Relaxed structures: amorphous Si oxynitride with 75% N

A learned potential made each cell by melting and quenching, and DFT then relaxed it at 0 K.

A cell of the glass, with its volume free (N46O15Si42), relaxed in r2SCAN+rVV10:
103
Lattice="10.4023 0 0 0 10.4023 0 0 0 10.4023" pbc="T T T"
N 10.093 2.796 0.309
Si 5.895 8.137 0.264
Si 8.762 1.604 0.356
Si 8.868 8.785 0.523
O 1.954 6.522 0.63
N 4.87 2.77 0.739
O 2.628 1.431 0.789
N 9.407 0.021 0.898
Si 2.442 5.019 0.895
O 9.942 7.532 0.86
N 4.262 8.247 0.924
N 7.015 4.819 1.13
Si 5.954 1.497 1.2
N 7.293 8.454 1.291
N 7.55 2.093 1.469
Si 5.327 4.266 1.481
N 4.007 5.32 1.49
Si 0.167 3.369 1.881
Si 4.12 6.94 2.138
Si 7.612 3.653 2.186
N 1.431 4.496 2.158
Si 2.098 1.17 2.305
Si 10.249 0.299 2.416
O 5.472 0.495 2.39
N 1.437 9.949 2.496
N 0.564 1.867 2.6
N 9.202 4.113 2.64
N 5.749 6.686 2.765
Si 7.136 7.644 2.906
N 6.009 3.78 3.031
O 8.585 6.909 2.951
N 2.636 7.069 3.143
N 3.3 1.685 3.414
O 9.078 0.175 3.527
Si 1.815 5.516 3.566
Si 9.163 5.548 3.646
Si 2.105 8.723 3.552
Si 4.48 0.439 3.668
Si 6.101 5.268 3.875
N 3.598 9.41 4.074
N 0.301 6.014 4.288
N 2.827 4.495 4.486
N 7.747 5.05 4.575
Si 3.162 2.822 4.664
N 6.909 7.896 4.685
N 0.923 8.758 4.843
Si 8.772 0.793 5.02
N 4.97 5.786 5.022
N 7.522 2.005 5.131
N 5.139 0.49 5.239
O 9.788 3.543 5.425
Si 8.148 3.59 5.428
Si 0.431 7.23 5.539
O 1.973 2.505 5.723
N 4.598 3.076 5.682
Si 5.639 7.19 5.697
N 10.315 1.016 5.823
Si 3.957 9.713 5.76
O 8.223 9.931 5.782
Si 3.93 4.712 5.857
Si 8.048 8.37 5.864
Si 5.842 1.826 6
Si 0.964 10.013 6.059
Si 0.458 2.602 6.21
O 1.76 6.897 6.41
N 9.343 7.319 6.385
N 4.705 8.385 6.483
N 2.586 0.007 6.595
N 7.52 3.756 6.962
N 5.879 6.352 7.243
N 3.049 4.943 7.379
O 7.417 8.3 7.355
O 0.448 9.174 7.352
N 6.077 1.4 7.734
Si 6.978 5.162 7.734
N 0.665 3.27 7.835
Si 2.306 6.469 7.868
Si 5.076 7.674 8.042
Si 8.689 7.524 8.064
Si 2.585 0.722 8.211
Si 7.176 2.678 8.334
Si 2.333 3.68 8.288
N 3.265 2.247 8.523
N 3.496 7.39 8.696
N 0.888 0.824 8.825
N 8.166 6.037 8.769
O 0.899 6.44 8.799
Si 5.472 0.128 8.879
Si 0.344 9.606 8.917
N 8.582 1.871 9.019
Si 10.336 2.293 9.05
N 6.449 4.127 9.052
N 5.835 8.843 9.102
N 3.744 10.217 9.116
N 9.236 8.744 9.212
Si 3.251 8.688 9.862
N 1.52 8.818 9.918
N 2.466 3.969 10.005
Si 7.079 5.415 10.006
O 5.942 6.592 10.11
Si 0.818 7.304 10.243
O 6.186 0.629 10.264
Si 3.405 2.527 10.255

A cell of the glass, with its volume free (N46O15Si42), relaxed in r2SCAN+rVV10:
103
Lattice="10.5442 0 0 0 10.5442 0 0 0 10.5442" pbc="T T T"
N 9.15 6.028 0.039
Si 8.227 7.457 0.054
O 0.758 8.624 0.175
N 2.884 1.854 0.469
Si 3.841 9.391 0.456
N 5.12 6.167 0.583
Si 6.033 4.706 0.778
N 5.264 3.239 1.241
Si 10.313 5.096 1.189
O 3.08 7.963 1.168
Si 8.454 1.01 1.436
Si 1.359 7.948 1.478
N 0.982 6.365 1.617
N 9.457 10.223 1.566
N 7.775 7.475 1.734
N 4.036 10.373 1.826
N 1.098 3.986 1.881
Si 4.323 6.881 1.906
Si 2.956 1.16 2.052
N 6.83 4.749 2.344
N 1.242 1.003 2.38
N 7.643 1.825 2.616
Si 6.316 3.064 2.583
O 9.374 5.235 2.587
Si 1.869 5.31 2.617
O 1.001 8.937 2.718
N 3.51 5.799 2.84
Si 7.968 6.011 2.788
N 5.191 7.985 2.774
Si 0.157 10.34 2.792
Si 1.308 2.664 2.913
Si 6.89 8.245 3.008
N 3.03 2.451 3.214
Si 4.799 9.613 3.21
N 6.561 9.92 3.249
N 5.599 2.172 3.865
Si 6.777 0.922 3.963
O 9.835 0.319 4.092
N 0.305 2.899 4.24
N 7.551 7.079 4.185
N 1.779 5.232 4.349
N 3.966 10.028 4.506
Si 4.051 2.562 4.581
Si 3.451 5.553 4.587
N 4.444 4.24 5.03
Si 10.251 1.578 5.094
Si 0.696 4.288 5.191
N 0.518 8.298 5.404
N 7.057 0.656 5.6
N 9.866 5.231 5.606
O 7.342 4.039 5.722
N 3.527 6.884 5.711
Si 7.231 7.18 5.932
N 3.469 1.74 6
Si 3.642 10.478 6.035
N 9.145 2.338 6.127
Si 5.774 4.344 6.142
Si 2.065 7.734 6.114
N 0.81 0.848 6.153
Si 10.215 6.909 6.192
Si 8.818 4.079 6.437
N 6.031 8.37 6.441
O 1.462 3.614 6.487
N 6.077 5.978 6.479
Si 0.811 9.716 6.456
N 2.469 9.317 6.711
Si 6.338 10.026 6.739
Si 4.85 7.098 6.819
Si 8.02 1.287 6.886
N 8.704 7.554 6.856
O 1.126 6.652 6.989
Si 1.529 2.09 7.175
N 4.889 0.131 7.272
N 5.317 3.312 7.411
N 7.835 10.242 7.643
Si 4.358 1.766 7.688
O 10.401 9.453 7.762
N 9.185 4.671 8.047
Si 8.865 8.944 8
O 7.638 2.298 8.121
N 2.699 1.61 8.318
N 0.303 2.578 8.396
N 4.294 6.659 8.504
Si 0.279 4.259 8.732
Si 6.32 2.986 8.784
N 1.609 5.182 9.028
Si 3.195 5.351 9.005
N 5.193 1.87 9.39
O 6.987 7.161 9.49
Si 8.566 4.739 9.641
Si 2.17 0.902 9.771
Si 10.117 2.092 9.835
O 3.951 4.191 9.805
Si 5.396 7.17 9.773
N 8.898 8.831 9.767
N 6.932 4.256 9.857
O 2.845 9.958 9.909
N 0.457 0.634 10.054
O 5.101 8.7 10.287
N 9.967 3.806 10.372
O 8.615 1.617 10.508
Si 4.26 2.703 10.52
Si 10.152 9.741 10.527

A cell of the glass, with its volume free (N42O15Si39), relaxed in r2SCAN+rVV10:
96
Lattice="10.2688 0 0 0 10.2688 0 0 0 10.2688" pbc="T T T"
Si 10.058 0.644 0.09
Si 5.477 1.23 0.29
N 9.612 2.177 0.447
Si 2.383 7.694 0.488
N 6.231 9.963 0.606
N 9.13 9.596 0.747
N 3.965 0.552 0.76
N 1.298 0.332 0.908
Si 4.305 3.713 0.983
Si 7.212 3.728 1.042
N 4.69 5.389 1.047
N 5.737 2.762 1.126
N 0.111 4.43 1.239
O 0.946 7.895 1.164
Si 1.709 4.958 1.268
O 7.199 5.301 1.5
Si 7.562 6.864 1.538
N 3.801 7.955 1.497
Si 4.774 9.432 1.471
N 2.754 3.53 1.707
Si 9.735 2.95 1.918
Si 9.924 8.502 1.906
Si 4.794 6.672 2.162
O 8.154 3.189 2.281
N 6.251 7.644 2.37
N 8.96 7.148 2.524
Si 1.081 0.584 2.643
O 1.968 5.833 2.62
N 0.512 2.222 3.01
Si 2.162 2.761 3.116
N 5.069 9.853 3.088
N 2.575 1.094 3.334
N 0.17 9.497 3.286
N 4.521 5.861 3.698
Si 6.324 8.86 3.653
Si 3.922 0.39 4.014
Si 2.836 5.621 3.956
N 7.74 9.733 4.03
Si 8.825 6.269 4.102
O 7.201 6.07 4.252
N 2.541 3.94 4.439
O 4.678 1.755 4.492
Si 9.298 9.158 4.613
O 8.292 2.074 4.677
N 9.324 4.676 4.725
Si 5.812 5.426 4.769
O 2.199 6.85 4.792
N 6.307 3.784 5.088
N 9.358 7.503 5.131
Si 8.028 3.577 5.215
O 5.865 8.342 5.155
N 3.425 9.549 5.209
Si 7.781 0.682 5.313
Si 5.423 2.436 5.743
Si 2.439 8.195 5.68
Si 2.569 3.179 5.927
N 9.094 10.137 6.08
O 5.311 5.985 6.199
Si 4.68 8.782 6.153
Si 10.094 4.315 6.335
N 6.455 1.141 6.364
O 1.029 8.526 6.353
N 1.061 2.932 6.573
Si 10.175 7.352 6.631
N 3.986 2.807 6.746
O 0.389 5.78 6.816
N 3.507 7.707 6.841
N 8.587 3.659 6.908
Si 5.81 5.845 7.724
N 5.161 9.304 7.709
Si 9.207 9.797 7.774
Si 6.214 0.372 7.932
O 5.967 4.176 7.901
N 7.479 6.036 7.944
N 9.438 8.049 8.009
Si 0.975 2.051 8.199
Si 7.593 4.287 8.175
Si 3.975 8.183 8.381
Si 3.985 2.493 8.492
N 0.024 0.631 8.584
N 7.692 10.05 8.617
N 2.542 1.51 8.767
O 0.493 3.487 8.83
N 4.718 6.629 8.809
N 5.403 1.563 8.874
Si 8.586 6.852 8.949
O 9.612 5.675 9.388
N 3.883 3.841 9.527
N 2.786 8.824 9.473
N 7.945 3.783 9.747
Si 3.883 5.533 9.787
Si 9.697 4.033 9.946
Si 2.609 0.27 10.052
N 7.687 7.568 10.244
Si 7.643 9.304 10.207
N 2.306 6.026 10.26

A cell of the glass, with its volume free (N46O15Si42), relaxed in r2SCAN+rVV10:
103
Lattice="10.7389 0 0 0 10.7389 0 0 0 10.7389" pbc="T T T"
Si 7.333 8.212 0.007
Si 6.1 0.426 0.103
N 3.998 3.876 0.176
N 4.423 10.656 0.41
Si 2.354 4.213 0.505
N 7.295 9.89 0.568
Si 7.679 3.279 0.657
O 6.086 2.041 0.82
N 1.178 3.059 0.894
N 6.526 4.533 1.166
O 6.568 7.395 1.181
O 10.657 8.715 1.173
Si 5.187 3.433 1.27
N 1.529 0.109 1.412
N 8.806 2.77 1.658
Si 3.293 10.645 1.746
Si 1.545 1.739 1.97
Si 6.242 6.032 1.988
N 2.117 4.96 2.13
Si 0.25 9.979 2.144
Si 7.976 10.18 2.189
N 9.546 0.169 2.407
Si 0.61 3.978 2.37
N 3.214 1.436 2.546
N 4.577 6.403 2.501
N 3.401 9.215 2.685
N 4.572 3.679 2.849
N 6.771 0.329 2.877
Si 9.462 1.893 2.882
O 10.194 4.996 2.958
Si 3.596 5.109 3.012
O 8.172 8.739 3.013
N 0.387 2.385 3.137
O 7.213 6.24 3.333
Si 4.171 7.836 3.411
Si 3.969 2.367 3.772
N 0.818 9.538 3.8
Si 7.22 7.769 3.856
Si 6.869 1.446 4.015
N 5.619 8.312 4.147
Si 2.511 9.437 4.152
N 8.335 2.191 4.39
Si 10.16 5.582 4.511
O 3.41 5.338 4.623
N 5.34 1.742 4.668
N 9.967 7.248 4.751
N 2.993 7.907 4.821
N 2.822 2.852 4.932
Si 10.585 8.739 4.929
O 0.903 5.073 5.009
N 3.261 10.608 5.128
Si 2.313 4.43 5.4
N 8.992 4.839 5.613
O 7.395 7.999 5.584
Si 4.74 0.582 5.762
Si 5.709 8.567 5.817
Si 8.652 3.115 5.855
O 10.136 2.665 6.328
N 9.889 9.538 6.253
N 5.886 10.189 6.37
Si 2.706 2.377 6.595
Si 3.042 7.788 6.581
Si 8.642 8.396 6.625
Si 2.579 0.06 6.723
N 1.383 1.222 6.896
N 4.789 7.61 6.907
N 3.896 1.241 7.082
N 2.37 3.982 7.063
N 2.168 9.225 7.15
N 7.583 2.788 7.209
Si 9.336 5.499 7.18
N 9.187 7.161 7.537
Si 0.024 1.918 7.607
O 0.079 5.206 7.744
O 2.299 6.79 7.658
N 7.955 9.471 7.832
Si 9.559 10.095 7.998
Si 6.379 10.159 8.087
N 9.479 1.008 8.313
Si 1.274 4.324 8.324
N 8.116 5.208 8.342
Si 6.964 3.977 8.406
N 5.368 4.3 8.443
Si 7.949 1.792 8.631
Si 5.144 7.592 8.671
O 0.571 2.927 8.765
Si 1.612 9.49 8.804
Si 8.213 6.789 8.92
N 5.077 9.334 8.899
O 2.533 0.113 9.142
N 6.634 0.735 9.143
N 10.686 9.361 9.1
N 6.711 7.45 9.28
Si 2.375 6.858 9.401
Si 4.231 4.839 9.46
N 2.246 4.964 9.617
N 4.122 6.559 9.56
N 7.76 3.068 9.737
N 2.589 8.565 9.844
Si 3.739 9.865 9.794
O 0.777 6.929 10.025
N 8.883 7.53 10.348
Si 10.472 8.125 10.392

A cell of the glass, with its volume free (N46O15Si42), relaxed in r2SCAN+rVV10:
103
Lattice="10.7561 0 0 0 10.7561 0 0 0 10.7561" pbc="T T T"
N 9.585 1.132 0.116
N 7.71 9.22 0.24
Si 10.572 10.528 0.42
Si 7.023 4.741 0.509
N 8.064 3.372 0.582
Si 8.085 1.738 0.699
Si 0.731 4.168 0.816
Si 8.103 7.606 0.846
N 9.816 7.239 0.938
N 3.24 2.203 1.045
Si 6.793 10.518 1.029
Si 4.557 3.286 1.123
N 10.218 4.286 1.871
N 10.655 9.621 1.871
N 7.653 0.905 2.11
N 2.002 4.328 2.07
Si 0.132 7.93 2.127
Si 8.696 3.876 2.189
N 7.257 4.853 2.165
O 1.541 7.109 2.153
N 5.729 9.802 2.174
N 7.458 7.514 2.411
Si 2.767 2.924 2.653
N 4.489 3.563 2.812
Si 1.938 5.767 3.029
Si 7.392 6.063 3.245
Si 6.899 8.872 3.176
Si 9.873 9.696 3.438
O 8.399 2.877 3.605
O 3.489 5.957 3.56
Si 4.726 9.735 3.558
N 10.04 0.64 3.699
Si 8.285 0.796 3.713
N 10.36 8.064 3.773
N 8.171 9.784 3.777
N 2.057 2.058 3.937
Si 4.651 4.886 4.026
N 5.622 8.457 4.233
O 0.856 5.762 4.281
N 8.755 5.754 4.263
N 3.675 10.577 4.347
N 6.177 5.593 4.428
Si 0.455 1.552 4.5
Si 10.239 6.584 4.665
Si 2.809 0.946 5.166
Si 8.633 2.807 5.268
N 7.924 1.219 5.447
N 10.349 2.741 5.421
O 4.085 4.316 5.428
Si 7.55 5.559 5.532
N 1.189 0.487 5.662
Si 6.045 8.145 5.843
N 7.492 7.218 6.085
N 7.919 4.029 6.289
N 3.704 1.809 6.43
N 10.135 6.83 6.401
N 6.492 9.694 6.521
Si 3.432 3.483 6.612
N 9.468 9.694 6.58
Si 7.945 10.629 6.626
O 1.836 3.576 6.682
Si 0.382 2.93 6.942
N 4.692 7.954 6.899
Si 8.9 7.991 6.883
Si 0.265 10.676 7
N 10.344 4.211 7.727
Si 0.056 5.879 7.681
Si 5.282 9.409 7.708
O 1.259 9.673 7.825
N 0.106 1.465 7.927
Si 8.657 3.913 7.867
O 1.661 6.038 7.898
Si 4.238 1.349 7.989
O 4.118 3.922 8.046
O 4.185 10.505 8.015
O 5.805 1.835 8.196
N 5.948 5.943 8.369
Si 4.816 7.215 8.442
N 7.852 10.734 8.401
N 8.144 7.995 8.471
O 8.215 5.158 8.699
N 8.508 2.511 8.794
Si 7.157 1.386 8.994
Si 7.433 6.513 8.996
O 10.138 6.624 8.969
Si 4.818 4.896 9.145
O 3.245 1.744 9.216
O 5.384 8.598 9.17
N 3.789 6.253 9.432
Si 1.063 9.429 9.417
Si 8.468 9.43 9.4
Si 10.185 2.036 9.489
Si 2.134 6.359 9.461
N 10.136 9.517 9.809
N 1.487 7.885 9.964
N 0.845 2.778 10.405
Si 0.08 6.879 10.401
N 1.431 0.06 10.485
Si 2.179 1.643 10.45
N 6.71 1.044 10.614
N 1.105 5.51 10.555
N 5.39 4.184 10.682
N 7.34 6.36 10.691
